Relaxed point defects in HfO2 (P21/c)

Each is one defect in a periodic cell, named by the atoms that it adds and removes. Nearby atoms may have rearranged, and its site needn't be the most stable one. Unless it was free, the lattice is the bulk crystal's, which may come from another functional.

Mg in place of one Hf atom (Hf23MgO48, charge +2), loosely relaxed in r2SCAN:
72
Lattice="5.9795 -5.1809 -5.2321 5.9795 5.1809 -5.2321 3.3849 0 10.4436" pbc="T T T"
O 8.457 0.852 -7.025
Hf 10.181 -0.231 -6.75
Hf 7.262 2.388 -6.317
O 8.943 -1.827 -5.889
O 10.814 1.262 -5.323
O 6.161 3.852 -5.172
O 6.263 -1.287 -5.128
O 11.327 -1.246 -5.11
O 8.042 1.699 -4.42
Hf 4.721 -2.445 -4.127
Hf 9.875 -2.352 -4.077
Hf 9.728 2.809 -4.134
Hf 6.842 0.201 -3.718
Hf 12.01 0.234 -3.728
O 7.982 -3.459 -3.523
O 8.586 -0.888 -3.407
O 5.295 1.303 -2.736
O 10.438 1.337 -2.734
O 5.294 -3.879 -2.641
O 5.773 -1.318 -2.528
O 10.911 -1.32 -2.512
O 5.718 3.806 -2.482
O 7.937 -3.839 -2.132
O 12.809 0.949 -1.902
O 2.472 0.884 -1.768
O 7.644 0.924 -1.846
Hf 4.186 -0.191 -1.541
Hf 9.349 -0.174 -1.534
Hf 14.483 -0.22 -1.531
Hf 6.301 -2.757 -1.11
Hf 6.421 2.391 -1.124
O 3.01 -1.704 -0.781
O 8.076 -1.637 -0.825
O 8.102 3.599 -0.819
O 4.853 1.273 -0.114
O 10.01 1.28 -0.136
O 5.341 -1.266 0.084
O 10.433 -1.262 0.083
O 7.265 -3.616 0.563
O 7.22 1.696 0.739
O 12.368 1.643 0.76
Hf 8.892 -2.408 1
Hf 8.909 2.816 1.061
Mg 0.752 -0.014 1.481
Hf 6.047 0.216 1.483
Hf 11.116 0.217 1.505
O 7.683 -0.96 1.794
O 2.59 -0.862 1.844
O 7.698 4.253 1.834
O 12.76 -0.952 1.869
O 9.551 -3.854 2.413
O 4.533 1.329 2.476
O 9.547 1.334 2.466
O 4.957 -1.33 2.717
O 10.002 -1.333 2.668
O 10.041 3.852 2.689
O 6.806 0.904 3.366
Hf 3.465 -0.237 3.645
Hf 8.464 -0.209 3.687
Hf 10.59 -2.755 3.99
Hf 5.618 -2.813 4.133
Hf 5.604 2.377 4.132
O 7.306 -1.697 4.449
O 7.226 3.543 4.454
O 9.24 -3.889 5.065
O 9.11 1.222 5.101
O 4.023 1.25 5.053
O 4.503 -1.266 5.307
O 6.336 1.677 6.003
Hf 8.039 2.809 6.31
Hf 5.151 0.188 6.723
O 6.841 -0.929 7.043

Mg in place of one Hf atom (Hf23MgO48, charge +1, atomic moments summing to 0.9 μB), loosely relaxed in r2SCAN:
72
Lattice="5.9795 -5.1809 -5.2321 5.9795 5.1809 -5.2321 3.3849 0 10.4436" pbc="T T T"
O 8.444 0.834 -7.021
Hf 10.169 -0.237 -6.749
Hf 7.273 2.384 -6.317
O 8.948 -1.84 -5.888
O 10.815 1.256 -5.322
O 6.163 3.852 -5.169
O 6.266 -1.288 -5.126
O 11.33 -1.246 -5.109
O 8.028 1.715 -4.419
Hf 9.876 -2.342 -4.081
Hf 9.713 2.819 -4.136
Hf 6.849 0.21 -3.719
Hf 12.012 0.235 -3.724
O 7.974 -3.45 -3.52
O 8.599 -0.873 -3.413
O 5.293 1.307 -2.738
O 10.437 1.342 -2.735
O 5.288 -3.875 -2.639
O 5.778 -1.317 -2.527
O 10.913 -1.318 -2.509
O 5.722 3.809 -2.478
O 7.927 -3.856 -2.138
O 12.808 0.95 -1.906
O 2.465 0.875 -1.769
O 7.636 0.916 -1.845
Hf 4.175 -0.2 -1.545
Hf 9.336 -0.178 -1.535
Hf 14.482 -0.224 -1.533
Hf 6.298 -2.752 -1.106
Hf 6.429 2.385 -1.123
O 3.026 -1.725 -0.794
O 8.079 -1.646 -0.825
O 8.109 3.589 -0.819
O 4.852 1.268 -0.115
O 10.009 1.277 -0.138
O 5.343 -1.265 0.089
O 10.433 -1.261 0.086
O 7.263 -3.617 0.557
O 7.212 1.705 0.744
O 12.364 1.647 0.761
Hf 8.888 -2.401 0.997
Hf 8.901 2.824 1.061
Mg 0.759 -0.02 1.49
Hf 6.05 0.219 1.485
Hf 11.12 0.22 1.508
O 7.689 -0.954 1.793
O 2.606 -0.847 1.839
O 7.703 4.262 1.837
O 12.765 -0.947 1.869
O 9.552 -3.851 2.409
O 4.531 1.334 2.475
O 9.546 1.337 2.463
O 4.963 -1.33 2.72
O 10.004 -1.334 2.67
O 10.042 3.852 2.693
O 6.8 0.896 3.369
Hf 3.461 -0.252 3.641
Hf 8.457 -0.218 3.687
Hf 10.597 -2.755 3.989
Hf 5.621 -2.817 4.135
Hf 5.609 2.374 4.134
O 7.311 -1.705 4.448
O 7.229 3.542 4.456
O 4.022 1.248 5.048
O 9.243 -3.889 5.064
O 9.107 1.219 5.097
O 4.506 -1.267 5.313
O 6.33 1.686 6.003
Hf 8.098 -2.434 6.316
Hf 8.032 2.814 6.31
Hf 5.158 0.191 6.723
O 6.85 -0.916 7.037

Mg in place of one Hf atom (Hf47MgO96, charge -2), relaxed in r2SCAN:
144
Lattice="-4.2497 10.3618 -5.2184 -4.2497 -10.3618 -5.2184 -6.8444 0 10.4574" pbc="T T T"
Mg -7.537 0.169 -8.871
O -8.736 -1.391 -7.694
O -6.857 -4.308 -7.033
O -6.842 0.882 -6.966
Hf -10.216 -0.203 -6.776
Hf -8.044 -2.807 -6.32
Hf -8.028 2.332 -6.338
O -6.324 -1.735 -6.014
O -6.319 3.468 -6.023
O -4.575 -9.035 -5.422
O -4.492 -3.922 -5.34
O -9.604 1.251 -5.316
O -4.478 1.262 -5.336
O -4.492 6.428 -5.343
O -9.114 -1.256 -5.092
O -7.292 -3.467 -4.406
O -7.303 1.732 -4.394
O -7.285 6.905 -4.415
Hf -5.53 -7.615 -4.129
Hf -10.686 -2.373 -4.139
Hf -5.576 -2.373 -4.138
Hf -5.577 2.801 -4.144
Hf -5.539 8.027 -4.138
Hf -8.448 -4.977 -3.691
Hf -3.356 -4.964 -3.7
Hf -8.471 0.222 -3.692
Hf -3.353 0.215 -3.702
Hf -8.458 5.406 -3.702
Hf -3.353 5.399 -3.703
O -6.741 -6.072 -3.408
O -11.858 -0.875 -3.409
O -6.755 -0.87 -3.412
O -6.751 4.308 -3.414
O -4.973 -9.014 -2.689
O -10.029 -3.851 -2.728
O -4.923 -3.848 -2.729
O -10.037 1.336 -2.715
O -4.934 1.327 -2.732
O -4.924 6.488 -2.741
O -4.415 -6.511 -2.498
O -9.553 -1.339 -2.484
O -4.445 -1.336 -2.492
O -9.55 3.846 -2.487
O -4.442 3.835 -2.494
O -7.719 -4.318 -1.799
O -2.608 -4.302 -1.809
O -12.829 0.861 -1.807
O -7.731 0.867 -1.793
O -2.624 0.867 -1.814
O -7.722 6.049 -1.802
Hf -5.994 -5.411 -1.533
Hf -11.124 -0.225 -1.511
Hf -6.008 -0.217 -1.524
Hf -6.002 4.963 -1.531
Hf -8.904 -2.819 -1.079
Hf -3.777 -2.805 -1.079
Hf -8.909 2.376 -1.071
Hf -3.776 2.37 -1.085
Hf -8.887 7.558 -1.077
O -7.181 -6.903 -0.801
O -12.288 -1.732 -0.8
O -7.186 -1.725 -0.803
O -2.096 -1.694 -0.804
O -7.185 3.46 -0.802
O -2.089 3.479 -0.803
O -7.179 8.645 -0.801
O -10.453 -3.943 -0.115
O -5.356 -3.923 -0.119
O -10.466 1.247 -0.109
O -5.362 1.257 -0.119
O -10.466 6.438 -0.107
O -5.352 6.435 -0.123
O -9.983 -6.446 0.131
O -4.878 -6.43 0.119
O -9.978 -1.261 0.125
O -4.882 -1.253 0.119
O -9.986 3.922 0.126
O -4.878 3.925 0.118
O -8.15 -8.641 0.807
O -13.27 -3.47 0.813
O -8.156 -3.464 0.814
O -13.286 1.743 0.802
O -8.156 1.717 0.812
O -3.054 1.724 0.807
O -8.154 6.893 0.811
Hf -6.431 -7.552 1.087
Hf -11.566 -2.351 1.115
Hf -6.439 -2.377 1.089
Hf -11.615 2.777 1.086
Hf -6.442 2.809 1.087
Hf -9.339 -4.97 1.541
Hf -9.34 0.213 1.54
Hf -4.216 0.219 1.526
Hf -9.344 5.393 1.541
O -7.611 -6.049 1.809
O -12.675 -0.899 1.843
O -7.608 -0.868 1.807
O -2.517 -0.869 1.796
O -12.725 4.33 1.816
O -7.62 4.307 1.811
O -10.901 -3.846 2.507
O -5.78 -3.847 2.495
O -10.887 1.338 2.505
O -5.792 1.336 2.493
O -10.904 6.526 2.506
O -10.421 -6.52 2.744
O -10.363 -1.337 2.746
O -5.305 -1.338 2.731
O -5.307 3.843 2.733
O -10.421 3.852 2.75
O -10.408 9.034 2.722
O -8.584 -4.305 3.424
O -8.576 0.876 3.423
O -3.486 0.861 3.417
O -8.594 6.052 3.424
Hf -11.988 -5.41 3.717
Hf -6.87 -5.402 3.707
Hf -12.033 -0.217 3.675
Hf -6.869 -0.219 3.7
Hf -11.988 4.96 3.712
Hf -6.881 4.966 3.702
Hf -9.769 -2.802 4.147
Hf -9.771 2.369 4.145
Hf -4.644 2.368 4.135
Hf -9.769 -8.028 4.19
Hf -9.783 7.584 4.163
O -8.045 -6.894 4.412
O -8.042 -1.718 4.425
O -8.046 3.46 4.428
O -6.211 1.255 5.1
O -5.731 -1.257 5.339
O -10.874 9.092 5.308
O -10.852 -6.424 5.352
O -10.854 -1.26 5.355
O -10.844 3.922 5.355
O -9.021 -3.456 6.037
O -9.011 1.714 6.035
Hf -7.306 -2.364 6.319
Hf -7.297 2.805 6.323
Hf -5.077 0.217 6.747
O -8.481 -0.872 7.039
O -8.482 4.301 7.04
O -6.638 1.321 7.698
Hf -7.719 -0.204 8.955

Mg in place of one Hf atom (Hf47MgO96), loosely relaxed in r2SCAN:
144
Lattice="-4.2497 10.3618 -5.2184 -4.2497 -10.3618 -5.2184 -6.8444 0 10.4574" pbc="T T T"
Mg -7.666 -0.02 -8.918
O -9.183 1.346 -7.863
O -8.733 -1.371 -7.693
O -6.588 1.222 -7.376
O -6.854 -4.273 -7.043
Hf -10.248 -0.207 -6.755
Hf -8.057 -2.793 -6.315
Hf -8.098 2.42 -6.333
O -6.38 -1.599 -5.991
O -6.367 3.53 -5.997
O -4.412 -9.056 -5.378
O -4.473 1.237 -5.364
O -4.498 -3.921 -5.342
O -9.616 1.267 -5.302
O -4.502 6.417 -5.333
O -9.132 -1.251 -5.087
O -7.208 1.56 -4.618
O -7.275 -3.472 -4.44
O -7.294 6.87 -4.421
Hf -5.578 2.784 -4.171
Hf -5.519 -7.612 -4.118
Hf -10.695 -2.364 -4.127
Hf -5.586 -2.355 -4.136
Hf -5.577 7.997 -4.131
Hf -8.45 -4.966 -3.704
Hf -3.354 -4.95 -3.698
Hf -8.472 0.211 -3.699
Hf -3.348 0.207 -3.697
Hf -8.47 5.388 -3.681
Hf -3.37 5.392 -3.707
O -6.747 -6.082 -3.409
O -11.874 -0.863 -3.384
O -6.785 -0.91 -3.368
O -6.795 4.222 -3.383
O -10.031 -3.847 -2.733
O -4.93 -3.832 -2.729
O -10.039 1.328 -2.703
O -4.917 1.326 -2.746
O -4.934 6.486 -2.736
O -4.434 -6.479 -2.504
O -9.563 -1.327 -2.477
O -4.448 -1.324 -2.496
O -9.577 3.837 -2.465
O -4.439 3.839 -2.497
O -7.691 0.933 -1.859
O -7.718 -4.292 -1.819
O -2.612 -4.282 -1.819
O -2.594 0.881 -1.818
O -7.714 6.051 -1.816
O -12.879 0.877 -1.725
Hf -6.025 -5.389 -1.537
Hf -11.142 -0.211 -1.494
Hf -6.008 -0.217 -1.522
Hf -6.002 4.948 -1.527
Hf -8.907 -2.799 -1.081
Hf -3.795 -2.805 -1.079
Hf -8.903 2.369 -1.069
Hf -3.765 2.372 -1.09
Hf -8.896 7.539 -1.079
O -7.198 -6.877 -0.769
O -12.304 -1.725 -0.79
O -7.202 -1.696 -0.774
O -2.115 -1.693 -0.793
O -7.203 3.48 -0.772
O -2.056 3.468 -0.797
O -7.196 8.647 -0.786
O -12.372 3.35 -0.644
O -10.453 -3.93 -0.122
O -5.365 -3.937 -0.109
O -10.488 1.261 -0.08
O -5.338 1.262 -0.123
O -10.471 6.419 -0.1
O -5.352 6.439 -0.123
O -4.867 -6.46 0.116
O -9.986 -6.434 0.126
O -9.988 -1.258 0.132
O -4.881 -1.26 0.122
O -4.868 3.923 0.115
O -10.006 3.914 0.152
O -8.161 -8.652 0.824
O -8.145 -3.483 0.814
O -8.134 1.692 0.79
O -3.007 1.696 0.792
O -8.155 6.896 0.81
Hf -6.456 -7.568 1.105
Hf -11.581 -2.37 1.098
Hf -6.429 -2.389 1.099
Hf -6.43 2.812 1.089
Hf -11.511 2.822 1.208
Hf -9.335 -4.956 1.526
Hf -9.296 0.201 1.528
Hf -4.211 0.219 1.523
Hf -9.325 5.414 1.547
O -13.341 1.691 1.654
O -7.599 -0.893 1.824
O -2.521 -0.882 1.816
O -7.625 4.297 1.818
O -12.702 4.361 1.828
O -7.662 -6.11 1.885
O -12.706 -0.935 1.872
O -5.806 -3.883 2.515
O -10.891 -3.847 2.501
O -10.809 1.324 2.516
O -5.782 1.329 2.489
O -10.896 6.53 2.516
O -10.449 -6.51 2.716
O -5.292 -1.357 2.733
O -5.301 3.845 2.728
O -10.415 9.042 2.733
O -10.369 -1.337 2.758
O -10.422 3.841 2.755
O -8.546 0.866 3.426
O -3.48 0.879 3.415
O -8.586 6.054 3.419
O -8.604 -4.357 3.455
Hf -11.923 -0.268 3.649
Hf -12.019 -5.379 3.714
Hf -6.85 -0.229 3.706
Hf -12.006 4.982 3.725
Hf -6.868 4.974 3.694
Hf -6.905 -5.447 3.751
Hf -9.869 -7.945 4.042
Hf -4.652 2.372 4.138
Hf -9.749 -2.823 4.159
Hf -9.746 2.349 4.152
Hf -9.787 7.569 4.161
O -8.033 -1.734 4.427
O -8.049 3.468 4.422
O -6.209 1.253 5.101
O -10.822 -6.442 5.348
O -10.846 -1.277 5.344
O -10.903 9.053 5.308
O -5.73 -1.261 5.352
O -10.863 3.899 5.353
O -9.022 -3.454 6.039
O -9.014 1.705 6.027
O -9.024 6.874 6.018
Hf -7.302 -2.37 6.324
Hf -7.32 2.816 6.288
Hf -5.088 0.206 6.757
O -8.497 4.304 7.043
O -8.48 -0.882 7.054
O -6.66 1.342 7.683
Hf -7.723 -0.226 8.959

La in place of one Hf atom (Hf23LaO48, charge +1), loosely relaxed in r2SCAN:
72
Lattice="5.9795 -5.1809 -5.2321 5.9795 5.1809 -5.2321 3.3849 0 10.4436" pbc="T T T"
O 8.41 0.767 -7.001
Hf 10.135 -0.262 -6.729
Hf 7.278 2.347 -6.363
O 8.944 -1.871 -5.893
O 10.849 1.233 -5.365
O 6.286 -1.304 -5.127
O 11.318 -1.263 -5.098
O 7.984 1.823 -4.41
Hf 9.803 2.739 -4.206
Hf 9.849 -2.318 -4.041
Hf 12 0.24 -3.755
Hf 6.865 0.227 -3.734
O 8.654 -0.745 -3.499
O 7.947 -3.103 -3.008
O 10.445 1.343 -2.755
O 5.263 1.294 -2.735
O 5.212 -3.817 -2.638
O 5.77 -1.274 -2.541
O 10.899 -1.318 -2.509
O 5.65 3.739 -2.45
O 7.9 -4.094 -1.874
O 7.614 0.914 -1.85
O 12.778 0.905 -1.902
O 2.412 0.838 -1.708
Hf 14.426 -0.252 -1.607
Hf 9.324 -0.166 -1.555
Hf 4.18 -0.207 -1.533
Hf 6.409 -2.723 -1.172
Hf 6.411 2.345 -1.095
O 8.128 3.562 -0.878
O 3.02 -1.754 -0.841
O 8.116 -1.618 -0.818
O 10.002 1.275 -0.156
O 4.826 1.258 -0.093
O 5.371 -1.277 0.053
O 10.448 -1.256 0.079
O 7.205 -3.515 0.659
O 7.2 1.7 0.75
O 12.347 1.668 0.783
Hf 8.868 -2.371 0.993
Hf 8.898 2.797 1.031
La 0.936 0.013 1.417
Hf 6.025 0.197 1.491
Hf 11.118 0.209 1.482
O 7.712 -0.901 1.79
O 12.777 -0.938 1.843
O 2.99 -0.794 1.772
O 7.7 4.267 1.781
O 9.532 -3.844 2.394
O 9.545 1.332 2.442
O 4.523 1.338 2.497
O 10.002 -1.321 2.641
O 10.03 3.836 2.65
O 5.118 -1.354 2.762
O 6.787 0.901 3.387
Hf 3.571 -0.291 3.693
Hf 8.437 -0.211 3.673
Hf 10.577 -2.724 3.947
Hf 5.645 -2.836 4.129
Hf 5.567 2.378 4.129
O 7.324 -1.711 4.447
O 7.169 3.535 4.434
O 9.171 -3.849 4.978
O 4.034 1.223 5.082
O 9.097 1.186 5.096
O 9.443 3.737 5.126
O 4.526 -1.293 5.323
O 6.291 1.686 6.027
Hf 8.058 -2.377 6.321
Hf 7.963 2.746 6.29
Hf 5.12 0.179 6.742
O 6.838 -0.881 7.033

La in place of one Hf atom (Hf47LaO96, charge -1), loosely relaxed in r2SCAN:
144
Lattice="-4.2497 10.3618 -5.2184 -4.2497 -10.3618 -5.2184 -6.8444 0 10.4574" pbc="T T T"
La -7.558 0.128 -8.969
O -8.83 -1.472 -7.648
O -6.864 -4.318 -7.024
O -6.788 0.886 -6.829
Hf -10.268 -0.214 -6.727
Hf -8.047 -2.837 -6.288
Hf -8.038 2.36 -6.279
O -6.32 -1.741 -6.029
O -6.32 3.473 -6.01
O -4.568 -9.026 -5.461
O -4.483 -3.913 -5.338
O -9.611 1.238 -5.282
O -4.456 1.265 -5.302
O -4.497 6.388 -5.338
O -9.122 -1.262 -5.073
O -7.297 -3.47 -4.393
O -7.327 6.887 -4.418
O -7.325 1.765 -4.344
Hf -5.562 -7.559 -4.133
Hf -10.686 -2.368 -4.117
Hf -5.582 -2.375 -4.138
Hf -5.578 2.809 -4.126
Hf -5.63 7.945 -4.147
Hf -8.465 -4.978 -3.685
Hf -3.345 -4.959 -3.694
Hf -8.476 0.218 -3.676
Hf -3.357 0.229 -3.692
Hf -8.477 5.381 -3.689
Hf -3.355 5.392 -3.703
O -6.745 -6.059 -3.41
O -11.856 -0.868 -3.386
O -6.755 -0.863 -3.42
O -6.75 4.319 -3.41
O -10.027 -3.849 -2.72
O -4.931 -3.847 -2.733
O -10.048 1.333 -2.689
O -4.939 1.331 -2.72
O -4.937 6.453 -2.743
O -5.034 -8.946 -2.614
O -4.406 -6.494 -2.498
O -9.557 -1.338 -2.471
O -4.455 -1.336 -2.502
O -9.541 3.841 -2.49
O -4.44 3.83 -2.494
O -7.723 -4.329 -1.794
O -2.614 -4.307 -1.801
O -7.738 0.848 -1.775
O -12.854 0.856 -1.76
O -2.63 0.873 -1.816
O -7.728 6.048 -1.794
Hf -5.999 -5.415 -1.526
Hf -11.127 -0.22 -1.492
Hf -6.007 -0.216 -1.523
Hf -6.008 4.958 -1.526
Hf -8.886 -2.814 -1.082
Hf -3.816 -2.813 -1.102
Hf -8.9 2.365 -1.068
Hf -3.786 2.377 -1.079
Hf -8.893 7.56 -1.072
O -7.171 -6.92 -0.803
O -12.321 -1.709 -0.766
O -7.174 -1.735 -0.812
O -2.167 -1.694 -0.816
O -7.178 3.445 -0.807
O -2.093 3.488 -0.801
O -7.192 8.644 -0.78
O -10.446 -3.945 -0.115
O -5.375 -3.939 -0.116
O -10.469 1.253 -0.086
O -5.356 1.254 -0.114
O -10.459 6.446 -0.1
O -5.361 6.429 -0.11
O -9.97 -6.443 0.128
O -4.872 -6.444 0.118
O -9.97 -1.268 0.126
O -4.885 -1.257 0.118
O -9.95 3.942 0.122
O -4.874 3.923 0.119
O -8.155 -8.636 0.828
O -8.158 -3.451 0.817
O -13.286 -3.434 0.835
O -8.16 1.723 0.824
O -3.048 1.731 0.812
O -13.247 1.938 0.78
O -8.152 6.903 0.824
Hf -6.432 -7.565 1.098
Hf -11.501 -2.416 1.099
Hf -6.437 -2.372 1.09
Hf -11.526 2.84 1.088
Hf -6.44 2.799 1.089
Hf -9.311 -4.972 1.535
Hf -4.216 0.216 1.521
Hf -9.32 5.401 1.545
Hf -9.336 0.206 1.558
O -7.589 -6.034 1.791
O -7.589 -0.853 1.801
O -2.505 -0.856 1.788
O -7.602 4.312 1.809
O -12.687 4.37 1.803
O -12.448 -0.886 1.897
O -10.887 -3.858 2.511
O -5.777 -3.843 2.495
O -5.785 1.338 2.493
O -10.88 1.354 2.533
O -10.886 6.525 2.514
O -10.409 -6.501 2.733
O -5.293 -1.34 2.728
O -5.294 3.84 2.733
O -10.398 3.862 2.75
O -10.405 9.032 2.704
O -10.251 -1.351 2.788
O -8.567 -4.308 3.419
O -3.506 0.84 3.435
O -8.567 0.876 3.436
O -8.573 6.041 3.435
Hf -11.989 -5.393 3.716
Hf -6.843 -5.381 3.695
Hf -6.856 -0.214 3.701
Hf -11.992 4.954 3.713
Hf -6.86 4.955 3.7
Hf -11.935 -0.227 3.769
Hf -9.748 -7.951 4.134
Hf -4.643 2.369 4.141
Hf -9.78 7.545 4.137
Hf -9.731 -2.815 4.157
Hf -9.754 2.377 4.155
O -7.995 -6.875 4.368
O -8.009 -1.727 4.433
O -8.031 3.458 4.424
O -6.206 1.258 5.102
O -10.989 8.95 5.192
O -10.855 -6.407 5.339
O -5.713 -1.248 5.34
O -10.846 -1.256 5.368
O -10.836 3.908 5.357
O -9.001 1.719 6.045
O -9.009 -3.448 6.054
Hf -7.285 -2.368 6.315
Hf -7.294 2.807 6.317
Hf -5.08 0.215 6.756
O -8.483 -0.868 7.029
O -8.472 4.314 7.037
O -6.636 1.334 7.687
Hf -7.762 -0.227 8.903

C in place of one O atom (CHf24O47, charge +4), loosely relaxed in r2SCAN:
72
Lattice="5.9795 -5.1809 -5.2321 5.9795 5.1809 -5.2321 3.3849 0 10.4436" pbc="T T T"
O 8.435 0.821 -7.025
Hf 10.102 -0.289 -6.741
Hf 7.291 2.355 -6.323
O 8.991 -1.849 -5.944
O 10.7 1.245 -5.287
O 11.375 -1.233 -5.165
O 6.279 -1.287 -5.117
O 6.161 3.887 -5.127
O 7.934 1.824 -4.332
Hf 9.933 -2.287 -4.123
Hf 9.653 2.829 -4.096
Hf 6.886 0.179 -3.711
Hf 12.033 0.227 -3.722
O 8.741 -0.682 -3.563
O 8.012 -3.272 -3.541
O 5.304 1.315 -2.71
O 10.44 1.357 -2.708
O 5.365 -3.931 -2.614
O 5.745 -1.352 -2.5
O 10.986 -1.31 -2.544
O 5.781 3.829 -2.513
C 8.134 -3.394 -2.232
O 12.8 0.939 -1.9
O 7.585 0.708 -1.722
O 2.436 0.859 -1.727
Hf 14.438 -0.241 -1.55
Hf 9.423 -0.104 -1.645
O 8.269 -2.298 -1.521
Hf 4.16 -0.165 -1.53
Hf 6.459 2.33 -1.096
Hf 6.061 -2.756 -0.994
O 8.149 3.501 -0.855
O 3.041 -1.747 -0.782
O 4.85 1.273 -0.082
O 10.037 1.271 -0.144
O 10.254 -1.288 0.009
O 5.307 -1.252 0.123
O 7.188 -3.494 0.566
O 12.384 1.646 0.776
O 7.182 1.74 0.788
Hf 8.912 -2.481 1.087
Hf 8.906 2.793 1.074
Hf 0.753 0.023 1.512
Hf 6.036 0.226 1.519
Hf 11.106 0.206 1.479
O 7.705 -0.943 1.687
O 12.787 -0.949 1.843
O 7.75 4.324 1.788
O 2.566 -0.749 1.851
O 9.553 1.311 2.45
O 9.523 -3.841 2.485
O 4.474 1.358 2.527
O 10.021 -1.352 2.658
O 4.915 -1.329 2.732
O 10.023 3.831 2.733
O 6.768 0.859 3.387
Hf 3.471 -0.276 3.736
Hf 8.468 -0.198 3.659
Hf 10.62 -2.731 4.026
Hf 5.582 2.359 4.139
Hf 5.633 -2.802 4.152
O 7.346 -1.717 4.436
O 7.242 3.488 4.434
O 3.989 1.203 5.126
O 9.1 1.219 5.085
O 9.31 -3.929 5.165
O 4.523 -1.286 5.344
O 6.274 1.699 6.028
Hf 8.052 -2.361 6.307
Hf 7.991 2.732 6.301
Hf 5.132 0.169 6.767
O 6.845 -0.881 7.042

C in place of one O atom (CHf48O95, charge -2), loosely relaxed in r2SCAN:
144
Lattice="-4.2497 10.3618 -5.2184 -4.2497 -10.3618 -5.2184 -6.8444 0 10.4574" pbc="T T T"
Hf -7.536 0.259 -8.79
O -8.724 -1.389 -7.733
O -6.869 -4.34 -7.014
C -6.961 0.779 -6.876
Hf -10.198 -0.179 -6.751
Hf -8.015 -2.801 -6.308
Hf -8.047 2.36 -6.29
O -6.24 -1.848 -6.051
O -6.328 3.526 -5.968
O -4.5 -9.071 -5.347
O -4.472 -3.937 -5.327
O -9.661 1.279 -5.289
O -4.448 1.279 -5.299
O -4.486 6.435 -5.333
O -9.1 -1.252 -5.108
O -7.3 -3.446 -4.389
O -7.297 6.919 -4.412
O -7.385 1.88 -4.251
Hf -5.576 -7.549 -4.135
Hf -10.675 -2.354 -4.139
Hf -5.564 -2.369 -4.139
Hf -5.595 2.823 -4.13
Hf -5.562 8.005 -4.137
Hf -8.469 -4.956 -3.688
Hf -3.351 -4.964 -3.689
Hf -3.347 0.225 -3.691
Hf -8.445 0.252 -3.721
Hf -8.466 5.421 -3.685
Hf -3.348 5.401 -3.695
O -6.764 -6.042 -3.408
O -11.851 -0.856 -3.411
O -6.725 -0.829 -3.448
O -6.733 4.37 -3.399
O -5.085 -8.999 -2.754
O -10.037 -3.836 -2.721
O -4.92 -3.836 -2.726
O -10.036 1.345 -2.702
O -4.924 1.337 -2.716
O -4.916 6.501 -2.728
O -4.443 -6.489 -2.506
O -9.543 -1.326 -2.502
O -4.437 -1.324 -2.479
O -4.441 3.843 -2.493
O -9.553 3.859 -2.461
O -7.728 -4.307 -1.794
O -2.601 -4.286 -1.809
O -7.743 0.843 -1.772
O -12.826 0.874 -1.797
O -2.604 0.877 -1.798
O -7.725 6.066 -1.779
Hf -6.001 -5.39 -1.516
Hf -11.109 -0.21 -1.518
Hf -6.006 -0.203 -1.523
Hf -6.002 4.979 -1.522
Hf -8.895 -2.798 -1.087
Hf -3.782 -2.794 -1.083
Hf -8.897 2.372 -1.074
Hf -3.789 2.374 -1.086
Hf -8.883 7.576 -1.066
O -7.189 -6.889 -0.798
O -12.272 -1.732 -0.81
O -7.173 -1.722 -0.814
O -2.081 -1.696 -0.804
O -7.18 3.462 -0.804
O -2.076 3.47 -0.815
O -7.171 8.663 -0.796
O -10.452 -3.923 -0.11
O -5.36 -3.884 -0.122
O -10.463 1.259 -0.099
O -5.369 1.265 -0.116
O -10.458 6.446 -0.098
O -5.348 6.447 -0.113
O -9.978 -6.426 0.13
O -9.965 -1.248 0.103
O -4.874 -1.236 0.125
O -9.983 3.931 0.146
O -4.874 3.936 0.119
O -4.938 -6.358 0.161
O -8.167 -8.615 0.827
O -13.26 -3.457 0.829
O -8.154 -3.448 0.814
O -13.244 1.729 0.785
O -8.155 1.729 0.821
O -3.072 1.744 0.803
O -8.149 6.914 0.824
Hf -6.432 -7.538 1.105
Hf -11.527 -2.368 1.101
Hf -6.432 -2.364 1.089
Hf -11.556 2.806 1.112
Hf -6.438 2.812 1.09
Hf -9.326 -4.955 1.543
Hf -9.335 0.211 1.546
Hf -4.206 0.226 1.538
Hf -9.331 5.41 1.546
O -7.617 -6.035 1.829
O -12.669 -0.867 1.775
O -7.594 -0.853 1.805
O -2.511 -0.867 1.805
O -12.725 4.313 1.834
O -7.611 4.32 1.813
O -10.905 -3.858 2.512
O -5.784 -3.831 2.503
O -10.866 1.345 2.512
O -5.787 1.344 2.5
O -10.891 6.534 2.514
O -10.408 -6.513 2.741
O -10.34 -1.369 2.7
O -5.299 -1.328 2.738
O -5.306 3.853 2.735
O -10.403 9.042 2.742
O -10.414 3.858 2.756
O -8.584 -4.293 3.43
O -8.571 0.875 3.432
O -3.486 0.862 3.435
O -8.59 6.052 3.437
Hf -11.98 -5.4 3.714
Hf -6.869 -5.386 3.717
Hf -12.033 -0.189 3.718
Hf -6.864 -0.211 3.706
Hf -11.988 4.964 3.729
Hf -6.87 4.971 3.707
Hf -4.638 2.376 4.142
Hf -9.762 -7.995 4.159
Hf -9.77 -2.788 4.15
Hf -9.764 2.371 4.161
Hf -9.766 7.58 4.167
O -8.04 -6.884 4.432
O -8.035 -1.714 4.431
O -8.036 3.464 4.428
O -6.21 1.262 5.112
O -10.84 -6.431 5.347
O -10.859 9.091 5.341
O -10.821 -1.265 5.386
O -5.728 -1.246 5.352
O -10.825 3.935 5.36
O -9.007 -3.458 6.044
O -8.986 1.716 6.046
Hf -7.302 -2.361 6.325
Hf -7.289 2.814 6.32
Hf -5.072 0.227 6.756
O -8.47 4.31 7.038
O -8.467 -0.86 7.053
O -6.637 1.339 7.724
Hf -7.716 -0.206 8.96
